Relaxed surfaces of BeNb2Te8Rb4 (P-1)

Miller indices refer to the conventional cell with roughly a = 7.9 Å, b = 13.3 Å, c = 11.9 Å, alpha = 77.1°, beta = 67.8°, gamma = 85.2°. A slab's termination, or an adsorbate's site, needn't be the most stable one. Unless it was free, the lattice is the bulk crystal's, which may come from another functional.

A (001) slab (2 Be, 4 Nb, 8 Rb and 16 Te atoms), relaxed in r2SCAN+rVV10:
30
Lattice="7.7894 0 0 -1.218 13.3602 0 0 0 25.9479" pbc="T T F"
Te 0.662 5.989 8.002
Te 5.982 2.598 8.465
Te 5.071 9.435 8.581
Rb -0.965 12.947 8.602
Rb 4.145 5.819 9.404
Nb 0.053 4.031 9.552
Te 2.132 2.558 10.212
Te 2.169 11.963 10.319
Rb 0.287 8.575 10.539
Nb 4.182 10.4 10.805
Te 7.034 4.991 11.885
Rb 5.14 1.607 11.965
Te 6.061 11.721 12.091
Be 1.207 3.507 12.328
Te 3.557 8.509 12.524
Te 3.014 4.852 13.424
Be 5.365 9.854 13.62
Te 0.51 1.639 13.857
Rb 1.431 11.753 13.983
Te -0.463 8.369 14.063
Nb 2.389 2.96 15.143
Rb 6.284 4.785 15.409
Te 4.403 1.397 15.629
Te 4.44 10.802 15.736
Nb 6.519 9.329 16.396
Rb 2.427 7.541 16.544
Rb 7.536 0.413 17.346
Te 1.5 3.925 17.367
Te 0.59 10.763 17.483
Te 5.91 7.371 17.946

A (111) slab (4 Be, 8 Nb, 16 Rb and 32 Te atoms), relaxed in r2SCAN+rVV10 with the first 20 atoms held:
60
Lattice="11.7522 0 0 4.2516 14.2689 0 0 0 30.2719" pbc="T T F"
Rb 12.518 11.503 12.377
Te 4.525 11.841 12.473
Nb 6.741 13.207 12.882
Nb 5.872 5.665 13.767
Te 7.943 7.157 14.125
Te 3.682 6.918 14.535
Rb 11.666 7.308 14.726
Rb 2.543 3.15 14.806
Te 10.605 3.63 14.894
Te 6.261 3.466 15.057
Te 11.485 13.871 15.215
Te 7.141 13.707 15.377
Rb 6.08 10.029 15.546
Rb 15.203 14.187 15.466
Te 14.064 10.419 15.736
Te 9.802 10.18 16.147
Nb 11.874 11.673 16.505
Nb 11.004 4.13 17.389
Te 13.221 5.497 17.799
Rb 5.228 5.835 17.895
Te 12.28 6.611 7.966
Te 8.902 2.824 8.449
Rb 12.556 3.135 8.68
Te 4.108 13.645 8.719
Rb 7.892 13.17 8.824
Te 11.527 13.317 9.278
Nb 9.366 0.549 9.544
Nb 12.662 7.189 10.418
Te 3.107 8.583 10.847
Rb 6.774 8.858 11.095
Te 5.413 5.186 11.199
Be 4.352 14.013 11.155
Te 10.555 8.414 11.33
Te 2.199 1.159 11.472
Rb 9.339 4.771 11.568
Te 13.114 5.005 11.862
Te 9.891 0.959 12.104
Rb 6.017 1.291 12.112
Be 3.394 6.443 12.071
Te 8.775 11.844 12.086
Rb 7.478 1.777 18.16
Te 3.603 2.109 18.168
Te 8.97 5.493 18.186
Be 14.351 10.894 18.201
Te 4.632 12.332 18.41
Rb 8.407 12.566 18.704
Te 11.295 1.909 18.8
Te 7.191 8.923 18.942
Be 1.642 3.324 19.117
Te 12.333 12.151 19.073
Rb 10.972 8.479 19.177
Te 2.886 8.755 19.425
Nb 5.084 10.148 19.854
Nb 4.128 2.519 20.727
Te 6.219 4.02 20.994
Rb 9.854 4.167 21.448
Te 1.885 3.692 21.553
Rb 5.189 14.202 21.592
Te 4.592 0.245 21.823
Te 5.466 10.726 22.306

A (101) slab (4 Be, 8 Nb, 16 Rb and 32 Te atoms), relaxed in r2SCAN+rVV10 with the first 38 atoms held:
60
Lattice="11.7522 0 0 2.5096 13.1788 0 0 0 33.5575" pbc="T T F"
Te 12.322 8.393 12.607
Nb 10.132 9.864 12.6
Rb 4.338 7.961 12.651
Te 6.201 4.772 12.956
Te 8.06 8.407 13.083
Nb 4.13 3.315 13.439
Te 1.939 4.785 13.431
Rb 9.924 5.217 13.388
Te 2.856 11.48 13.903
Rb 6.68 11.845 14.178
Be 12.57 10.116 14.408
Te 10.573 11.631 14.507
Te 8.863 2.18 15.469
Rb 0.801 1.725 15.647
Te 4.519 2.126 15.694
Te 5.322 8.771 16.168
Nb 3.257 10.311 16.231
Te 12.793 8.934 16.603
Rb 9.034 8.596 16.7
Rb 3.486 5.634 16.857
Te 11.479 5.297 16.954
Nb 9.262 3.92 17.326
Te 7.198 5.46 17.389
Te 8.001 12.104 17.864
Rb 11.719 12.505 17.91
Te 3.657 12.05 18.089
Te 1.947 2.6 19.05
Be 11.702 4.115 19.15
Rb 5.84 2.385 19.379
Te 9.664 2.751 19.655
Te 10.58 9.445 20.126
Nb 8.39 10.916 20.119
Rb 2.596 9.013 20.17
Te 4.459 5.824 20.475
Te 6.318 9.458 20.602
Rb 8.182 6.269 20.907
Nb 2.388 4.366 20.958
Te 11.95 5.837 20.95
Te 10.775 1.12 7.977
Rb 5.219 3.976 9.334
Te 1.465 4.384 9.503
Nb 11.018 2.922 9.766
Te 8.852 4.346 9.887
Rb 13.317 11.686 10.429
Te 9.691 11.207 10.452
Te 3.673 1.494 11.554
Be 1.695 3.089 11.578
Rb 7.654 1.371 12.084
Te 11.406 1.782 12.142
Te 12.866 12.448 21.416
Rb 4.866 12.86 21.473
Be 10.825 11.142 21.979
Te 8.847 12.736 22.004
Rb 10.955 2.544 23.129
Te 2.829 3.023 23.105
Te 3.668 9.884 23.67
Nb 13.254 11.309 23.792
Te 11.055 9.846 24.054
Rb 7.3 10.255 24.223
Te 13.497 13.11 25.581
